Relaxed structures: MgPd5Al2

In MgPd5Al2, a fraction x of the Al atoms was replaced by Ga. Every composition used one cell of 16 atoms with 4 of these sites, and the atoms and the lattice relaxed.

MgPd5Al2 (Fmmm), relaxed in r2SCAN (VASP):
{"group": "Fmmm", "cell": {"a": 5.779, "b": 5.785, "c": 14.094}, "sites": [["Al", "8i", 0, 0, 0.2516], ["Mg", "4a", 0, 0, 0], ["Pd", "4b", 0, 0, 0.5], ["Pd", "16j", 0.25, 0.25, 0.1395]]}

MgPd5Al2 (Fmmm), relaxed in PBEsol (VASP):
{"group": "Fmmm", "cell": {"a": 5.744, "b": 5.751, "c": 14.05}, "sites": [["Al", "8i", 0, 0, 0.2517], ["Mg", "4a", 0, 0, 0], ["Pd", "4b", 0, 0, 0.5], ["Pd", "16j", 0.25, 0.25, 0.1388]]}

MgPd5Al2 (Fmmm), relaxed in SG4 (VASP):
{"group": "Fmmm", "cell": {"a": 5.745, "b": 5.751, "c": 14.039}, "sites": [["Al", "8i", 0, 0, 0.2517], ["Mg", "4a", 0, 0, 0], ["Pd", "4b", 0, 0, 0.5], ["Pd", "16j", 0.25, 0.25, 0.1387]]}

Mg2Pd10Al3Ga (Amm2), relaxed in PBEsol (VASP):
{"group": "Amm2", "cell": {"a": 5.743, "b": 5.749, "c": 14.078}, "sites": [["Al", "2a", 0, 0, 0.2517], ["Al", "2a", 0, 0, 0.7482], ["Al", "2b", 0.5, 0, 0.2482], ["Ga", "2b", 0.5, 0, 0.7518], ["Mg", "2a", 0, 0, 0.0004], ["Mg", "2b", 0.5, 0, 0.4998], ["Pd", "2a", 0, 0, 0.4996], ["Pd", "2b", 0.5, 0, 0.0002], ["Pd", "8f", 0.2491, 0.2492, 0.1385], ["Pd", "8f", 0.2495, 0.2495, 0.3615]]}

Mg2Pd10Al3Ga (Amm2), relaxed in SG4 (VASP):
{"group": "Amm2", "cell": {"a": 5.744, "b": 5.75, "c": 14.066}, "sites": [["Al", "2a", 0, 0, 0.2517], ["Al", "2a", 0, 0, 0.7483], ["Al", "2b", 0.5, 0, 0.2481], ["Ga", "2b", 0.5, 0, 0.7518], ["Mg", "2a", 0, 0, 0.0003], ["Mg", "2b", 0.5, 0, 0.4999], ["Pd", "2a", 0, 0, 0.4996], ["Pd", "2b", 0.5, 0, 0.0002], ["Pd", "8f", 0.249, 0.2494, 0.1384], ["Pd", "8f", 0.2496, 0.2494, 0.3616]]}

MgPd5AlGa (Fmm2), relaxed in r2SCAN (VASP) (doubtful: two programs disagree under PBEsol):
{"group": "Fmm2", "cell": {"a": 5.785, "b": 5.789, "c": 14.131}, "sites": [["Al", "4a", 0, 0, 0.7481], ["Ga", "4a", 0, 0, 0.2518], ["Mg", "4a", 0, 0, 0.0001], ["Pd", "4a", 0, 0, 0.4999], ["Pd", "8b", 0.25, 0.25, 0.1387], ["Pd", "8b", 0.25, 0.25, 0.3613]]}

MgPd5AlGa (Fmm2), relaxed in PBEsol (VASP) (doubtful: two programs disagree under PBEsol):
{"group": "Fmm2", "cell": {"a": 5.737, "b": 5.743, "c": 14.126}, "sites": [["Al", "4a", 0, 0, 0.7481], ["Ga", "4a", 0, 0, 0.2518], ["Mg", "4a", 0, 0, 0.0002], ["Pd", "4a", 0, 0, 0.4998], ["Pd", "8b", 0.25, 0.25, 0.1381], ["Pd", "8b", 0.25, 0.25, 0.3619]]}

MgPd5AlGa (Fmm2), relaxed in SG4 (VASP):
{"group": "Fmm2", "cell": {"a": 5.739, "b": 5.744, "c": 14.115}, "sites": [["Al", "4a", 0, 0, 0.7481], ["Ga", "4a", 0, 0, 0.2518], ["Mg", "4a", 0, 0, 0.0002], ["Pd", "4a", 0, 0, 0.4998], ["Pd", "8b", 0.25, 0.25, 0.1381], ["Pd", "8b", 0.25, 0.25, 0.362]]}

Mg2Pd10AlGa3 (Amm2), relaxed in PBEsol (VASP):
{"group": "Amm2", "cell": {"a": 5.749, "b": 5.753, "c": 14.102}, "sites": [["Al", "2b", 0.5, 0, 0.2481], ["Ga", "2a", 0, 0, 0.252], ["Ga", "2a", 0, 0, 0.7479], ["Ga", "2b", 0.5, 0, 0.752], ["Mg", "2a", 0, 0, 0.0004], ["Mg", "2b", 0.5, 0, 0.4998], ["Pd", "2a", 0, 0, 0.4996], ["Pd", "2b", 0.5, 0, 0.0002], ["Pd", "8f", 0.2505, 0.2496, 0.1379], ["Pd", "8f", 0.2508, 0.2494, 0.3622]]}

Mg2Pd10AlGa3 (Amm2), relaxed in SG4 (VASP):
{"group": "Amm2", "cell": {"a": 5.75, "b": 5.755, "c": 14.092}, "sites": [["Al", "2b", 0.5, 0, 0.2481], ["Ga", "2a", 0, 0, 0.2519], ["Ga", "2a", 0, 0, 0.7479], ["Ga", "2b", 0.5, 0, 0.7519], ["Mg", "2a", 0, 0, 0.0004], ["Mg", "2b", 0.5, 0, 0.4998], ["Pd", "2a", 0, 0, 0.4996], ["Pd", "2b", 0.5, 0, 0.0002], ["Pd", "8f", 0.2505, 0.2495, 0.1378], ["Pd", "8f", 0.2508, 0.2494, 0.3623]]}

MgPd5Ga2 (Fmmm), relaxed in r2SCAN (VASP):
{"group": "Fmmm", "cell": {"a": 5.814, "b": 5.817, "c": 14.074}, "sites": [["Ga", "8i", 0, 0, 0.2522], ["Mg", "4a", 0, 0, 0], ["Pd", "4b", 0, 0, 0.5], ["Pd", "16j", 0.25, 0.25, 0.1381]]}

MgPd5Ga2 (Fmmm), relaxed in PBEsol (VASP):
{"group": "Fmmm", "cell": {"a": 5.756, "b": 5.761, "c": 14.095}, "sites": [["Ga", "8i", 0, 0, 0.2521], ["Mg", "4a", 0, 0, 0], ["Pd", "4b", 0, 0, 0.5], ["Pd", "16j", 0.25, 0.25, 0.1375]]}

MgPd5Ga2 (Fmmm), relaxed in SG4 (VASP):
{"group": "Fmmm", "cell": {"a": 5.757, "b": 5.762, "c": 14.085}, "sites": [["Ga", "8i", 0, 0, 0.2521], ["Mg", "4a", 0, 0, 0], ["Pd", "4b", 0, 0, 0.5], ["Pd", "16j", 0.25, 0.25, 0.1374]]}
